Relaxed surfaces of SrIrGa3 (I4mm)

Miller indices refer to the conventional cell with roughly a = 4.4 Å, c = 10.4 Å. A slab's termination, or an adsorbate's site, needn't be the most stable one. Unless it was free, the lattice is the bulk crystal's, which may come from another functional.

A (001) slab (9 Ga, 3 Ir and 3 Sr atoms), relaxed in r2SCAN with the first 5 atoms held:
15
Lattice="4.3909 0 0 0 4.3909 0 0 0 29.5774" pbc="T T F"
Ga 2.195 2.195 12.971
Sr 0 0 14.017
Ir 2.195 2.195 15.414
Ga 2.195 0 16.606
Ga 0 2.195 16.606
Ga 0 0 7.766
Sr 2.195 2.195 8.819
Ir 0 0 10.093
Ga 2.195 0 11.331
Ga 0 2.195 11.331
Ga 0 0 18.317
Sr 2.195 2.195 19.131
Ir 0 0 20.805
Ga 2.195 0 21.67
Ga 0 2.195 21.67

A (100) slab (18 Ga, 6 Ir and 6 Sr atoms), relaxed in r2SCAN:
30
Lattice="4.3909 0 0 0 10.5428 0 0 0 26.3772" pbc="T T F"
Ga 0 2.139 7.004
Ga 2.195 10 7.551
Sr 2.195 5.244 7.671
Ga 0 8.299 7.7
Ir 2.195 1.87 7.886
Ir 0 6.699 9.561
Ga 2.195 7.938 9.738
Sr 0 0.242 9.941
Ga 0 4.244 9.867
Ga 2.195 2.71 10.137
Ga 0 7.867 11.815
Sr 2.195 5.327 12.085
Ga 2.195 9.561 12.053
Ga 0 2.658 12.231
Ir 2.195 1.471 12.285
Ir 0 6.742 14.092
Ga 2.195 7.929 14.146
Sr 0 0.056 14.292
Ga 0 4.29 14.324
Ga 2.195 2.596 14.562
Ga 0 7.982 16.24
Sr 2.195 5.514 16.436
Ga 2.195 9.515 16.51
Ga 0 2.667 16.64
Ir 2.195 1.428 16.817
Ir 0 7.142 18.491
Ga 2.195 3.028 18.677
Sr 0 10.516 18.706
Ga 0 4.728 18.826
Ga 2.195 7.411 19.374

A (101) slab (12 Ga, 4 Ir and 4 Sr atoms), relaxed in r2SCAN with the first 8 atoms held:
20
Lattice="4.3909 0 0 -2.1954 5.7103 0 0 0 30.6183" pbc="T T F"
Ga 0 2.323 12.383
Ir 0 4.578 13.322
Ga 2.195 5.678 13.78
Sr 2.195 2.444 14.811
Ga 0 4.834 15.807
Ga 0 0.635 16.436
Ir 0 2.89 17.375
Ga 2.195 3.99 17.833
Ga 2.195 2.43 7.833
Ga 0 4.012 8.175
Ir 2.195 0.456 9.289
Ga 0 1.556 9.54
Sr 2.195 4.155 10.775
Ga 2.195 0.834 11.755
Sr 2.195 0.776 18.877
Ga 0 3.137 19.86
Ga 2.195 4.692 20.515
Ir 0 1.227 21.491
Ga 2.195 2.27 21.941
Sr 0 4.822 22.78

A (103) slab (18 Ga, 6 Ir and 6 Sr atoms), relaxed in r2SCAN with the first 14 atoms held:
30
Lattice="4.3909 0 0 -2.1954 8.4361 0 0 0 31.9562" pbc="T T F"
Ir 0 0.813 12.351
Sr 0 6.662 12.632
Ga 2.195 4.295 13.187
Ga 2.195 1.558 13.281
Ga 2.195 8.28 14.653
Ir 2.195 5.821 15.095
Sr 0 3.234 15.376
Ga 2.195 0.867 15.931
Ga 0 6.566 16.025
Ga 2.195 4.852 17.397
Ir 2.195 2.393 17.838
Sr 2.195 8.242 18.119
Ga 0 5.875 18.675
Ga 0 3.138 18.769
Ga 0 3.897 7.451
Ga 0 6.826 9.269
Ir 0 4.385 9.722
Sr 2.195 1.839 9.809
Ga 2.195 7.836 10.349
Ga 2.195 5.184 10.41
Ga 0 3.255 11.947
Ga 2.195 1.426 20.136
Ir 0 7.351 20.68
Sr 2.195 4.728 20.796
Ga 2.195 8.146 21.413
Ga 0 2.399 21.482
Ga 0 6.167 22.771
Ir 0 3.898 23.418
Sr 2.195 1.294 23.502
Ga 2.195 4.389 24.274
